Relaxed structures from a DFT study of interstitial H in amorphous In-Zn oxide (In:Zn = 1:1)

They can include metastable forms and reference structures, such as a clean host or a free molecule. Learned potentials proposed many of the starting structures, and made any amorphous part.

A periodic cell (HIn36O90Zn36, charge +1), relaxed in r2SCAN:
163
Lattice="12.7925 0 0 0 12.7925 0 0 0 12.7925" pbc="T T T"
Zn 9.105 9.7 0.103
O 2.91 3.976 0.341
O 8.461 5.941 0.437
In 12.556 0.934 0.599
O 11.322 6.386 0.644
O 1.808 1.402 0.652
Zn 4.802 3.393 0.657
In 6.597 6.861 0.714
In 0.097 8.021 0.728
O 11.904 3.089 0.827
O 7.358 8.912 0.849
In 5.786 12.675 0.848
O 8.625 2.682 0.873
O 3.814 12.093 1.019
O 10.574 0.681 1.216
O 1.346 6.458 1.232
O 7.746 0.048 1.318
O 1.475 10.237 1.277
Zn 12.479 4.953 1.37
In 3.496 10.016 1.821
O 9.502 10.15 1.925
Zn 9.694 6.142 1.971
Zn 7.393 1.905 2.219
In 10.334 2.677 2.21
Zn 2.301 3.48 2.174
In 2.492 0.232 2.342
O 5.851 3.155 2.39
O 0.454 12.64 2.422
O 12.226 8.708 2.516
In 9.525 12.158 2.475
O 5.859 6.831 2.654
O 0.746 4.445 2.896
In 7.592 9.454 2.884
O 10.178 4.616 3.023
O 8.923 7.586 3.004
Zn 10.446 8.806 3.017
O 5.386 9.896 2.98
In 0.241 10.56 2.97
Zn 1.941 6.187 3.091
O 3.003 8.171 3.112
O 5.783 0.272 3.202
O 2.895 1.997 3.304
O 8.842 1.307 3.423
O 3.449 4.827 3.369
In 5.549 5.019 3.527
H 2.363 8.636 3.683
O 2.983 11.403 3.7
O 11.26 11.666 3.784
In 4.855 1.986 4.001
O 11.569 2.116 3.954
O 8.327 11.247 4.045
Zn 12.455 0.435 4.118
Zn 4.906 11.468 4.173
In 4.939 8.185 4.262
Zn 0.055 3.54 4.43
Zn 7.262 12.752 4.53
O 0.882 9.666 4.839
Zn 10.079 4.901 4.909
O 7.083 8.592 4.851
Zn 9.856 1.759 4.974
Zn 8.832 7.636 4.983
O 10.27 9.107 4.978
O 5.617 3.607 5.114
O 1.641 6.32 5.156
O 4.893 6.332 5.29
In 10.043 11.166 5.42
In 3.138 4.809 5.469
O 0.942 0.062 5.619
O 4.134 0.802 5.582
O 1.621 3.312 5.681
O 3.685 9.301 5.729
In 2.278 11.113 5.745
Zn 2.344 1.488 5.766
O 9.128 3.349 5.807
Zn 12.001 9.128 5.825
O 5.961 11.363 5.807
O 11.783 4.333 5.907
O 9.623 6.354 6.039
O 7.281 1.042 6.127
O 10.349 0.437 6.312
In 1.838 8.102 6.251
Zn 0.202 5.706 6.454
In 7.113 3.152 6.572
In 7.099 9.779 6.563
O 12.482 7.56 6.912
O 11.637 10.823 6.91
Zn 12.255 0.123 7.029
O 8.649 11.037 7.026
In 5.413 0.154 7.138
In 5.446 6.214 7.307
In 10.595 3.238 7.372
O 3.813 4.695 7.432
O 1.739 9.871 7.507
In 8.61 0.307 7.646
Zn 0.952 3.134 7.593
O 7.143 4.979 7.571
O 3.167 7.413 7.731
O 5.988 8.423 7.703
O 3.732 11.667 7.689
O 2.398 1.774 7.807
In 10.562 6.966 7.797
In 3.922 9.446 7.938
O 5.74 2.223 8.002
O 12.172 2.038 8.072
O 9.453 8.661 8.171
O 0.953 5.021 8.258
Zn 10.176 10.487 8.304
Zn 0.213 10.473 8.439
O 8.887 2.4 8.457
O 10.429 4.939 8.537
In 3.895 2.931 8.614
O 0.558 12.403 8.675
O 6.807 12.633 8.833
In 2.602 0.026 9.06
In 2.825 5.906 9.116
In 8.385 4.75 9.271
O 5.112 6.238 9.4
O 9.67 12.3 9.361
Zn 12.373 5.287 9.649
O 11.592 10.228 9.703
In 6.287 7.935 9.829
O 11.365 6.904 9.941
O 4.416 9.304 9.945
In 12.624 1.009 10.036
O 4.243 1.144 10.005
Zn 9.042 8.558 10.021
Zn 9.508 1.522 10.068
In 6.277 1.647 10.067
O 8.184 6.692 10.147
O 3.48 4.144 10.264
O 6.866 3.699 10.47
O 7.449 9.59 10.473
In 7.754 11.67 10.539
O 1.684 1.704 10.598
Zn 11.901 8.587 10.642
Zn 5.282 4.956 10.849
O 2.496 6.739 11.022
Zn 10.938 11.499 11.041
O 2.591 11.794 11.018
O 7.941 1.029 11.145
O 11.052 1.723 11.122
O 0.193 4.398 11.224
O 9.63 4.379 11.207
Zn 4.225 10.829 11.167
Zn 1.89 3.482 11.349
Zn 3.707 8.089 11.462
In 9.964 6.434 11.694
O 10.068 8.538 11.7
Zn 11.33 3.538 11.786
O 5.658 7.584 11.816
O 0.496 9.043 11.818
O 5.976 11.512 11.836
O 12.578 12.287 11.799
In 3.193 0.863 11.966
O 9.301 11.47 12.017
Zn 1.152 10.847 12.161
Zn 6.132 9.559 12.331
In 7.847 4.048 12.383
O 5.064 1.635 12.649
Zn 2.352 5.736 12.591
Zn 9.023 0.702 12.745
O 5.878 4.877 12.737
O 4.088 9.501 12.712

A periodic cell (HIn36O90Zn36, charge +1), relaxed in HSE06:
163
Lattice="12.7925 0 0 0 12.7925 0 0 0 12.7925" pbc="T T T"
Zn 9.08 9.699 0.097
O 2.906 3.978 0.351
O 8.442 5.938 0.438
In 12.544 0.916 0.618
O 1.796 1.336 0.619
Zn 4.803 3.394 0.652
O 11.295 6.348 0.652
In 6.581 6.847 0.701
In 0.002 7.946 0.717
O 11.884 3.056 0.835
In 5.789 12.681 0.821
O 8.611 2.68 0.872
O 7.335 8.894 0.852
O 3.858 12.073 1.061
O 10.559 0.664 1.214
O 1.313 6.459 1.244
O 7.726 0.048 1.327
O 1.526 10.369 1.307
Zn 12.456 4.909 1.392
In 3.513 10.016 1.809
O 9.453 10.169 1.92
Zn 9.654 6.12 1.988
Zn 7.38 1.91 2.228
In 10.317 2.658 2.213
Zn 2.311 3.489 2.197
In 2.484 0.209 2.318
O 5.837 3.168 2.387
O 12.201 8.77 2.45
O 0.445 12.667 2.443
In 9.51 12.163 2.485
O 5.854 6.805 2.64
O 0.745 4.442 2.913
In 7.584 9.447 2.876
O 10.171 4.595 3.027
O 8.933 7.604 2.997
Zn 10.435 8.854 3.012
O 5.382 9.882 2.981
In 0.243 10.578 2.953
Zn 1.93 6.186 3.095
O 3.009 8.186 3.1
O 5.799 0.304 3.222
O 2.915 1.974 3.26
O 8.851 1.316 3.416
O 3.448 4.833 3.399
In 5.544 5.014 3.531
H 2.374 8.648 3.672
O 2.99 11.435 3.732
O 11.25 11.656 3.776
In 4.847 1.998 3.997
O 11.562 2.118 3.959
Zn 12.438 0.431 4.132
O 8.328 11.248 4.052
Zn 4.913 11.483 4.141
In 4.934 8.18 4.251
Zn 0.049 3.535 4.451
Zn 7.262 12.754 4.537
O 7.079 8.599 4.839
O 0.878 9.656 4.808
Zn 10.087 4.884 4.927
Zn 9.855 1.753 4.984
Zn 8.849 7.655 4.971
O 10.284 9.121 4.969
O 5.668 3.605 5.088
O 1.645 6.33 5.171
O 4.897 6.343 5.289
In 10.043 11.162 5.42
In 3.127 4.825 5.479
O 0.94 0.058 5.631
O 4.153 0.877 5.614
O 1.633 3.318 5.691
O 3.678 9.288 5.724
In 2.251 11.095 5.718
Zn 2.342 1.48 5.795
O 9.143 3.338 5.831
Zn 12.008 9.127 5.824
O 5.945 11.378 5.795
O 11.793 4.33 5.946
O 9.65 6.373 6.018
O 7.297 1.036 6.139
O 10.346 0.407 6.301
In 1.842 8.107 6.255
Zn 0.211 5.711 6.475
In 7.068 9.799 6.529
In 7.128 3.143 6.56
O 12.487 7.561 6.92
O 11.64 10.82 6.909
Zn 12.253 0.133 7.04
O 8.642 11.007 7.015
In 5.419 0.16 7.129
In 5.472 6.214 7.286
In 10.584 3.253 7.412
O 3.834 4.703 7.416
O 1.742 9.888 7.476
In 8.617 0.281 7.639
Zn 0.943 3.141 7.599
O 7.139 4.969 7.554
O 3.149 7.432 7.743
O 5.99 8.438 7.689
O 3.755 11.673 7.706
O 2.4 1.791 7.828
In 10.569 6.942 7.796
In 3.918 9.455 7.921
O 5.751 2.233 7.99
O 12.164 2.045 8.075
O 9.509 8.635 8.208
O 0.981 5.032 8.288
Zn 10.189 10.469 8.3
O 8.899 2.345 8.444
Zn 0.219 10.498 8.428
O 10.33 4.959 8.521
In 3.912 2.934 8.594
O 0.581 12.42 8.684
O 6.81 12.628 8.819
In 2.627 0.037 9.056
In 2.876 5.91 9.104
In 8.352 4.782 9.268
O 5.136 6.244 9.371
O 9.652 12.266 9.355
O 11.614 10.233 9.71
Zn 12.538 5.392 9.755
In 6.266 7.955 9.818
O 4.406 9.3 9.925
In 12.655 1.007 10.044
O 4.269 1.158 9.994
In 6.306 1.648 10.015
O 11.386 6.885 9.972
Zn 9.024 8.534 10.032
Zn 9.514 1.488 10.063
O 3.508 4.144 10.237
O 8.153 6.693 10.163
O 6.893 3.69 10.459
O 7.44 9.587 10.459
In 7.74 11.661 10.528
O 1.704 1.708 10.589
Zn 11.884 8.6 10.655
Zn 5.304 4.953 10.828
O 2.498 6.717 11.008
Zn 10.926 11.502 11.034
O 2.6 11.806 11.011
O 7.931 1.012 11.129
O 11.076 1.742 11.075
O 9.638 4.388 11.228
Zn 4.22 10.819 11.161
O 0.247 4.427 11.313
Zn 1.933 3.467 11.354
Zn 3.702 8.08 11.445
In 9.946 6.423 11.698
O 10.058 8.513 11.716
Zn 11.349 3.536 11.781
O 5.65 7.572 11.804
O 5.976 11.496 11.832
O 12.562 12.298 11.802
In 3.198 0.857 11.95
O 0.457 9.039 11.882
O 9.28 11.459 12.001
Zn 1.135 10.854 12.188
Zn 6.116 9.544 12.332
In 7.859 4.045 12.379
Zn 2.289 5.73 12.59
O 5.032 1.622 12.664
O 5.894 4.863 12.714
O 4.076 9.49 12.703
Zn 8.993 0.687 12.751

A periodic cell (HIn36O90Zn36, charge +1), relaxed in r2SCAN:
163
Lattice="12.7925 0 0 0 12.7925 0 0 0 12.7925" pbc="T T T"
Zn 9.102 9.699 0.107
O 2.903 3.981 0.335
O 8.476 5.93 0.435
In 12.55 0.928 0.605
Zn 4.797 3.398 0.65
O 11.322 6.397 0.65
O 1.8 1.403 0.657
In 6.622 6.855 0.693
O 11.896 3.086 0.826
In 0.112 8.043 0.755
O 7.358 8.912 0.849
O 8.618 2.676 0.872
In 5.774 12.668 0.859
O 3.8 12.088 1.028
O 10.569 0.679 1.216
O 1.344 6.459 1.244
O 7.737 0.041 1.325
O 1.463 10.189 1.29
Zn 12.457 4.951 1.368
In 3.485 10.017 1.855
O 9.501 10.152 1.928
Zn 9.7 6.153 1.976
Zn 7.384 1.902 2.219
In 10.327 2.677 2.21
Zn 2.299 3.484 2.168
In 2.484 0.237 2.348
H 3.777 7.439 2.277
O 5.843 3.155 2.385
O 0.453 12.616 2.419
In 9.527 12.16 2.482
O 5.853 6.815 2.617
O 12.225 8.686 2.554
O 0.726 4.428 2.891
O 3.261 7.99 2.89
In 7.592 9.467 2.885
O 10.183 4.619 3.023
O 8.917 7.593 3.009
Zn 10.442 8.817 3.035
O 5.404 9.927 2.997
In 0.262 10.534 3.005
Zn 1.857 6.162 3.123
O 5.778 0.282 3.205
O 2.881 2.001 3.311
O 8.841 1.316 3.42
O 3.441 4.831 3.365
In 5.546 5.019 3.521
O 2.971 11.395 3.698
O 11.256 11.661 3.79
In 4.846 1.992 3.998
O 11.567 2.11 3.952
Zn 12.451 0.426 4.112
O 8.327 11.255 4.051
Zn 4.896 11.486 4.187
In 4.968 8.219 4.306
Zn 0.05 3.53 4.439
Zn 7.255 12.753 4.534
Zn 10.081 4.902 4.911
O 7.089 8.602 4.861
O 0.832 9.715 4.897
Zn 9.852 1.761 4.974
Zn 8.832 7.636 4.988
O 10.251 9.116 4.995
O 5.608 3.611 5.113
O 1.63 6.318 5.139
O 4.908 6.337 5.283
In 10.039 11.178 5.429
In 3.144 4.816 5.464
O 0.937 0.077 5.62
O 4.128 0.79 5.572
O 1.623 3.322 5.684
O 3.68 9.313 5.704
Zn 2.344 1.497 5.762
O 9.127 3.352 5.81
In 2.27 11.132 5.756
O 5.963 11.366 5.814
O 11.785 4.336 5.912
Zn 11.973 9.137 5.863
O 9.617 6.351 6.044
O 7.279 1.046 6.13
In 1.84 8.134 6.165
O 10.343 0.447 6.318
Zn 0.203 5.714 6.465
In 7.11 3.155 6.568
In 7.103 9.787 6.58
O 12.478 7.56 6.914
O 11.623 10.841 6.933
Zn 12.252 0.126 7.033
O 8.646 11.046 7.038
In 5.41 0.156 7.139
In 5.447 6.214 7.303
In 10.595 3.238 7.376
O 3.815 4.697 7.425
O 1.742 9.866 7.506
Zn 0.95 3.133 7.594
O 7.142 4.98 7.57
In 8.607 0.315 7.654
O 3.15 7.408 7.681
O 5.973 8.429 7.699
O 3.728 11.665 7.685
O 2.399 1.773 7.804
In 10.561 6.966 7.799
In 3.898 9.434 7.936
O 5.735 2.224 7.996
O 12.172 2.035 8.073
O 9.452 8.662 8.174
O 0.952 5.019 8.261
Zn 10.17 10.493 8.321
Zn 0.216 10.467 8.44
O 8.887 2.403 8.465
O 10.429 4.94 8.539
In 3.892 2.935 8.611
O 0.564 12.399 8.677
O 6.803 12.637 8.838
In 2.604 0.026 9.063
In 2.822 5.922 9.097
In 8.386 4.752 9.27
O 5.101 6.247 9.394
O 9.666 12.304 9.372
Zn 12.384 5.296 9.658
O 11.596 10.229 9.712
In 6.272 7.944 9.829
O 11.363 6.903 9.948
O 4.396 9.298 9.946
In 12.623 0.996 10.037
O 4.24 1.148 10.007
Zn 9.031 8.552 10.021
Zn 9.507 1.523 10.078
In 6.275 1.649 10.061
O 8.172 6.691 10.151
O 3.476 4.153 10.253
O 6.864 3.698 10.462
O 7.44 9.594 10.465
In 7.745 11.671 10.546
O 1.679 1.701 10.599
Zn 11.895 8.588 10.652
Zn 5.279 4.958 10.84
O 2.483 6.744 11.01
Zn 10.932 11.497 11.049
O 2.586 11.793 11.024
O 7.935 1.03 11.148
O 11.059 1.726 11.12
O 0.207 4.42 11.245
O 9.633 4.376 11.205
Zn 4.215 10.82 11.178
Zn 1.896 3.477 11.338
Zn 3.692 8.089 11.474
In 9.971 6.432 11.696
O 10.059 8.537 11.699
Zn 11.339 3.539 11.782
O 5.649 7.588 11.818
O 0.494 9.037 11.824
O 5.967 11.507 11.845
O 12.576 12.281 11.806
In 3.187 0.86 11.971
O 9.293 11.469 12.023
Zn 1.149 10.839 12.169
Zn 6.116 9.558 12.347
In 7.849 4.039 12.375
Zn 2.296 5.727 12.567
O 5.053 1.629 12.659
O 5.883 4.874 12.724
O 4.075 9.498 12.731
Zn 9.011 0.697 12.752

A periodic cell (HIn36O90Zn36, charge +1), relaxed in HSE06:
163
Lattice="12.7925 0 0 0 12.7925 0 0 0 12.7925" pbc="T T T"
Zn 9.072 9.696 0.097
O 2.899 3.987 0.341
O 8.456 5.927 0.438
In 12.537 0.911 0.619
O 1.787 1.336 0.62
Zn 4.795 3.403 0.643
O 11.292 6.369 0.663
In 6.602 6.835 0.674
O 11.88 3.057 0.838
In 0.014 7.98 0.753
O 7.333 8.89 0.848
In 5.775 12.671 0.837
O 8.604 2.674 0.875
O 3.835 12.066 1.063
O 10.553 0.662 1.211
O 7.716 0.041 1.335
O 1.3 6.466 1.26
O 1.501 10.297 1.318
Zn 12.408 4.917 1.43
In 3.495 10.012 1.843
O 9.45 10.17 1.921
Zn 9.655 6.136 1.994
Zn 7.369 1.909 2.227
In 10.31 2.657 2.213
Zn 2.304 3.494 2.178
In 2.476 0.218 2.325
H 3.807 7.439 2.272
O 5.829 3.171 2.382
O 0.445 12.639 2.438
O 12.194 8.747 2.504
In 9.512 12.163 2.49
O 5.84 6.789 2.594
O 0.729 4.424 2.916
O 3.282 7.991 2.871
In 7.58 9.46 2.874
O 10.2 4.605 3.02
O 8.919 7.612 3.003
Zn 10.422 8.866 3.033
O 5.4 9.916 2.992
In 0.261 10.551 2.991
Zn 1.859 6.158 3.121
O 5.79 0.313 3.221
O 2.9 1.983 3.263
O 8.848 1.324 3.414
O 3.44 4.83 3.396
In 5.539 5.016 3.523
O 2.977 11.423 3.723
O 11.245 11.654 3.781
In 4.835 2.008 3.992
O 11.56 2.114 3.958
Zn 12.434 0.424 4.122
O 8.327 11.256 4.056
Zn 4.903 11.501 4.152
In 4.962 8.22 4.298
Zn 0.045 3.524 4.466
Zn 7.257 12.76 4.535
Zn 10.098 4.884 4.925
O 7.08 8.61 4.85
O 0.827 9.704 4.873
Zn 9.852 1.755 4.985
Zn 8.841 7.655 4.977
O 10.259 9.13 4.991
O 5.662 3.608 5.084
O 1.634 6.33 5.153
O 4.915 6.35 5.277
In 10.038 11.175 5.428
In 3.131 4.833 5.473
O 0.937 0.074 5.628
O 4.146 0.863 5.601
O 1.634 3.329 5.7
O 3.676 9.305 5.694
In 2.245 11.118 5.728
Zn 2.342 1.492 5.795
O 9.145 3.343 5.829
O 5.946 11.382 5.799
Zn 11.975 9.13 5.864
O 11.799 4.333 5.96
O 9.653 6.373 6.01
O 7.298 1.038 6.139
In 1.846 8.14 6.165
O 10.341 0.414 6.305
Zn 0.216 5.72 6.491
In 7.071 9.811 6.545
In 7.128 3.146 6.551
O 12.482 7.559 6.929
O 11.627 10.835 6.93
Zn 12.25 0.136 7.041
O 8.641 11.014 7.03
In 5.417 0.163 7.126
In 5.471 6.223 7.277
In 10.58 3.257 7.421
O 3.838 4.705 7.406
O 7.127 4.971 7.545
O 1.75 9.881 7.477
In 8.618 0.288 7.649
Zn 0.939 3.141 7.605
O 3.144 7.426 7.68
O 5.975 8.449 7.686
O 3.749 11.674 7.698
O 2.403 1.793 7.827
In 10.57 6.934 7.796
In 3.893 9.445 7.919
O 5.75 2.231 7.981
O 12.163 2.044 8.075
O 9.514 8.63 8.214
O 0.988 5.031 8.302
Zn 10.184 10.47 8.315
O 8.901 2.336 8.449
Zn 0.224 10.492 8.428
O 10.287 4.966 8.508
In 3.915 2.939 8.587
O 0.59 12.416 8.679
O 6.807 12.629 8.823
In 2.632 0.04 9.059
In 2.888 5.927 9.081
In 8.334 4.797 9.262
O 5.128 6.249 9.363
O 9.655 12.273 9.37
O 11.62 10.232 9.714
Zn 12.631 5.45 9.813
In 6.239 7.968 9.823
O 4.377 9.285 9.927
In 12.654 0.989 10.043
O 4.271 1.16 9.999
In 6.309 1.649 10.008
O 11.399 6.872 9.984
Zn 9.003 8.527 10.031
Zn 9.523 1.498 10.079
O 3.517 4.15 10.224
O 8.132 6.693 10.178
O 6.899 3.689 10.448
O 7.426 9.591 10.448
In 7.729 11.661 10.536
O 1.704 1.694 10.588
Zn 11.872 8.601 10.662
Zn 5.304 4.954 10.823
O 2.457 6.72 10.977
Zn 10.916 11.498 11.035
O 2.592 11.797 11.015
O 7.93 1.016 11.133
O 11.101 1.774 11.067
O 9.662 4.388 11.234
Zn 4.205 10.8 11.17
Zn 1.977 3.434 11.352
O 0.321 4.481 11.382
Zn 3.669 8.066 11.464
In 9.956 6.422 11.703
O 10.046 8.514 11.708
Zn 11.386 3.561 11.785
O 5.626 7.571 11.807
O 5.961 11.488 11.843
O 12.554 12.292 11.804
O 0.446 9.034 11.887
In 3.198 0.836 11.961
O 9.27 11.457 12.005
Zn 1.127 10.844 12.196
In 7.874 4.037 12.368
Zn 6.089 9.54 12.355
Zn 2.125 5.693 12.529
O 5.019 1.615 12.683
O 5.909 4.852 12.699
O 4.054 9.48 12.72
Zn 8.978 0.68 12.76

A periodic cell (HIn36O90Zn36, charge -1), relaxed in r2SCAN:
163
Lattice="12.7925 0 0 0 12.7925 0 0 0 12.7925" pbc="T T T"
Zn 9.144 9.729 0.105
O 2.911 3.947 0.268
O 11.772 6.326 0.406
O 8.472 5.904 0.535
In 12.587 0.885 0.624
In 6.585 6.875 0.638
O 1.824 1.42 0.713
Zn 4.811 3.348 0.655
In 0.342 8.013 0.728
O 11.892 3.059 0.83
O 7.389 8.917 0.822
O 8.637 2.689 0.872
In 5.766 12.617 0.928
O 3.784 12.065 1.031
O 10.582 0.653 1.226
O 1.96 6.842 1.195
O 7.751 0.024 1.332
O 1.465 10.151 1.316
Zn 12.17 4.949 1.656
O 9.55 10.123 1.947
In 3.429 9.844 1.967
Zn 2.312 3.497 2.142
Zn 7.403 1.871 2.209
In 10.339 2.617 2.223
In 2.501 0.208 2.38
O 5.832 3.034 2.362
Zn 8.884 5.786 2.459
O 5.835 6.844 2.544
O 12.264 8.643 2.481
In 9.551 12.143 2.495
O 0.466 12.598 2.455
O 0.821 4.563 2.834
O 10.428 4.674 2.928
In 7.639 9.482 2.865
Zn 2.257 6.307 3.014
Zn 10.493 8.668 2.98
O 5.442 9.93 2.951
In 0.23 10.508 3.006
O 8.886 7.614 3.058
O 5.748 0.21 3.239
O 2.871 2.008 3.3
O 3.615 4.803 3.286
O 8.899 1.347 3.393
H 7.704 4.946 3.409
O 3.104 8.178 3.449
In 5.787 4.967 3.49
O 2.95 11.409 3.744
O 11.272 11.679 3.811
In 4.827 1.95 3.995
O 11.619 2.169 3.973
O 8.352 11.262 4.049
Zn 12.461 0.453 4.126
In 5.105 8.118 4.131
Zn 4.85 11.365 4.252
Zn 0.119 3.646 4.396
Zn 7.199 12.686 4.58
Zn 10.177 4.955 4.874
O 7.11 8.658 4.872
O 0.866 9.749 4.907
Zn 9.87 1.752 4.984
O 10.378 9.083 4.969
O 5.536 3.568 5.137
O 1.72 6.263 5.105
Zn 8.866 7.729 5.052
O 5.014 6.32 5.248
In 3.279 4.775 5.378
In 10.068 11.114 5.436
O 4.083 0.808 5.613
O 1.681 3.356 5.616
In 2.267 8.203 5.565
O 0.899 0.128 5.671
O 9.14 3.396 5.723
Zn 2.317 1.529 5.814
O 3.861 9.598 5.793
In 2.253 11.233 5.839
O 5.994 11.455 5.833
O 11.854 4.445 5.894
O 9.559 6.333 6.031
Zn 12.102 9.135 5.976
O 7.287 1.08 6.109
O 10.33 0.423 6.304
Zn 0.303 5.886 6.447
In 7.105 3.174 6.549
In 7.012 9.812 6.609
O 12.35 7.555 7.01
O 11.609 10.849 6.973
O 8.637 11 7.013
Zn 12.206 0.15 7.081
In 5.362 0.197 7.188
In 10.552 3.334 7.303
In 5.446 6.265 7.284
O 3.817 4.718 7.397
Zn 0.952 3.294 7.48
O 3.17 7.459 7.494
O 1.699 9.989 7.527
In 8.58 0.28 7.616
O 7.124 4.982 7.576
O 5.97 8.43 7.732
In 10.513 6.972 7.799
O 3.688 11.772 7.783
O 2.32 1.861 7.853
O 12.16 2.179 7.938
O 5.742 2.242 8.01
In 3.756 9.475 7.977
O 0.949 5.113 8.245
O 9.405 8.639 8.263
O 8.898 2.393 8.405
Zn 10.151 10.455 8.36
O 10.354 4.964 8.542
Zn 0.208 10.574 8.517
In 3.891 2.961 8.6
O 0.418 12.568 8.792
O 6.788 12.628 8.837
In 2.811 6.001 8.994
In 2.504 0.087 9.142
In 8.341 4.8 9.3
O 9.607 12.264 9.339
O 5.057 6.265 9.368
Zn 12.3 5.237 9.611
In 6.219 7.969 9.836
O 11.582 10.23 9.755
In 12.643 1.522 9.929
O 4.234 1.181 10.012
Zn 9.468 1.478 10.006
O 11.364 6.846 10.038
O 4.335 9.297 9.961
In 6.252 1.634 10.095
Zn 9.005 8.454 10.117
O 3.449 4.193 10.217
O 8.049 6.679 10.212
O 6.853 3.698 10.469
O 7.428 9.578 10.504
In 7.748 11.65 10.546
O 1.755 1.628 10.675
O 0.034 3.752 10.725
Zn 11.91 8.572 10.676
Zn 5.248 4.971 10.814
O 2.473 6.716 10.957
Zn 11.012 11.629 11.03
O 2.598 11.772 11.043
O 7.93 1.023 11.144
O 10.969 1.562 11.136
Zn 4.216 10.813 11.213
Zn 1.923 3.473 11.309
O 9.627 4.409 11.257
Zn 3.587 8.127 11.514
Zn 11.217 3.42 11.842
O 5.571 7.594 11.809
O 10.072 8.49 11.76
O 0.601 9.011 11.755
In 10.11 6.402 11.899
O 5.968 11.501 11.869
In 3.211 0.802 12.042
O 9.325 11.477 11.998
O 12.598 12.201 11.963
Zn 1.157 10.819 12.184
In 7.832 4.045 12.381
Zn 6.088 9.558 12.381
Zn 2.548 5.759 12.59
Zn 9.036 0.656 12.733
O 5.093 1.585 12.66
O 5.858 4.865 12.713
O 4.052 9.494 12.791

A periodic cell (HIn36O90Zn36, charge -1), relaxed in HSE06:
163
Lattice="12.7925 0 0 0 12.7925 0 0 0 12.7925" pbc="T T T"
Zn 9.125 9.731 0.097
O 2.917 3.951 0.256
O 11.805 6.317 0.427
O 8.486 5.899 0.514
In 12.577 0.863 0.633
In 6.611 6.862 0.582
O 1.807 1.4 0.734
Zn 4.828 3.354 0.663
In 0.362 8.007 0.74
O 11.88 3.039 0.822
O 7.369 8.907 0.828
O 8.628 2.693 0.86
In 5.739 12.589 0.968
O 3.779 11.999 1.093
O 10.566 0.649 1.22
O 1.971 6.842 1.208
O 1.487 10.107 1.338
O 7.72 0.02 1.361
Zn 12.165 4.921 1.671
In 3.457 9.864 1.947
O 9.526 10.151 1.935
Zn 2.305 3.458 2.124
Zn 7.407 1.871 2.209
In 10.332 2.611 2.209
In 2.495 0.192 2.386
O 5.836 3.013 2.384
Zn 8.889 5.798 2.441
O 12.242 8.668 2.444
O 5.862 6.737 2.475
In 9.549 12.158 2.506
O 0.465 12.571 2.457
O 0.833 4.539 2.832
O 10.417 4.663 2.919
In 7.651 9.511 2.851
Zn 2.268 6.266 3.008
O 8.886 7.628 3.032
Zn 10.482 8.71 2.975
O 5.446 9.906 2.961
In 0.239 10.493 2.994
O 5.71 0.169 3.271
O 2.894 1.984 3.284
O 3.636 4.787 3.299
O 8.919 1.362 3.375
H 7.719 4.938 3.448
In 5.808 4.9 3.485
O 3.182 8.168 3.452
O 2.89 11.398 3.75
O 11.268 11.661 3.808
In 4.82 1.908 4.015
O 11.618 2.17 3.958
In 5.196 8.018 4
O 8.361 11.265 4.048
Zn 12.44 0.448 4.104
Zn 4.775 11.283 4.327
Zn 0.125 3.636 4.405
Zn 7.15 12.632 4.596
O 7.112 8.658 4.839
Zn 10.178 4.939 4.875
O 0.852 9.673 4.894
Zn 9.871 1.743 4.978
Zn 8.877 7.73 5.016
O 10.378 9.089 4.965
O 5.55 3.529 5.133
O 1.751 6.27 5.097
O 5.042 6.321 5.236
In 3.289 4.77 5.369
In 10.071 11.11 5.438
In 2.371 8.194 5.502
O 1.706 3.349 5.61
O 0.869 0.146 5.669
O 4.075 0.789 5.651
O 9.15 3.379 5.733
O 3.757 9.747 5.849
In 2.103 11.205 5.788
Zn 2.319 1.515 5.864
O 11.864 4.462 5.895
O 5.985 11.43 5.857
O 9.541 6.332 6.009
Zn 12.093 9.122 5.998
O 7.295 1.055 6.109
O 10.329 0.408 6.294
Zn 0.317 5.923 6.435
In 7.114 3.139 6.535
In 7.007 9.789 6.588
O 12.306 7.544 7.03
O 11.595 10.846 6.979
O 8.625 10.979 6.993
Zn 12.193 0.178 7.091
In 5.364 0.175 7.207
In 10.538 3.36 7.312
In 5.514 6.253 7.255
O 3.839 4.753 7.369
Zn 0.959 3.339 7.455
O 3.098 7.559 7.496
In 8.587 0.259 7.603
O 7.138 4.942 7.555
O 1.668 10.185 7.597
O 6.015 8.385 7.693
In 10.477 6.967 7.777
O 2.323 1.899 7.887
O 12.161 2.234 7.909
O 5.734 2.239 7.984
In 3.665 9.573 8.005
O 3.815 11.801 8.016
O 0.98 5.151 8.233
O 9.416 8.626 8.294
O 8.924 2.352 8.392
Zn 10.136 10.444 8.367
O 10.315 4.987 8.531
In 3.91 2.993 8.586
Zn 0.156 10.668 8.578
O 0.414 12.65 8.81
O 6.809 12.648 8.837
In 2.843 6.048 8.961
In 2.516 0.127 9.185
In 8.33 4.827 9.29
O 5.057 6.279 9.316
O 9.576 12.242 9.331
Zn 12.358 5.293 9.611
In 6.19 7.993 9.797
O 11.55 10.246 9.791
In 12.67 1.621 9.883
O 4.331 9.301 9.944
Zn 9.477 1.433 10.005
In 6.285 1.651 10.03
O 4.256 1.288 10.07
O 11.366 6.838 10.076
Zn 8.971 8.416 10.137
O 3.463 4.231 10.18
O 7.982 6.681 10.169
O 6.882 3.703 10.443
O 7.406 9.582 10.498
In 7.726 11.653 10.546
O 1.75 1.636 10.699
O 0.052 3.777 10.706
Zn 11.89 8.584 10.693
Zn 5.27 4.993 10.782
O 2.494 6.707 10.943
O 7.919 1.033 11.137
O 11.013 1.557 11.088
Zn 11.002 11.644 11.068
O 2.61 11.808 11.085
Zn 4.22 10.825 11.203
Zn 1.962 3.492 11.272
O 9.649 4.428 11.262
Zn 3.596 8.132 11.488
Zn 11.232 3.403 11.824
O 5.576 7.571 11.776
O 10.045 8.463 11.775
O 0.593 8.997 11.771
In 10.168 6.39 11.926
O 5.966 11.502 11.888
O 9.29 11.483 11.994
O 12.574 12.143 12.047
In 3.203 0.829 12.064
Zn 1.164 10.802 12.214
In 7.857 4.043 12.355
Zn 6.09 9.547 12.359
Zn 2.558 5.772 12.595
O 5.887 4.84 12.682
Zn 8.983 0.642 12.752
O 5.028 1.547 12.784
O 4.067 9.481 12.778
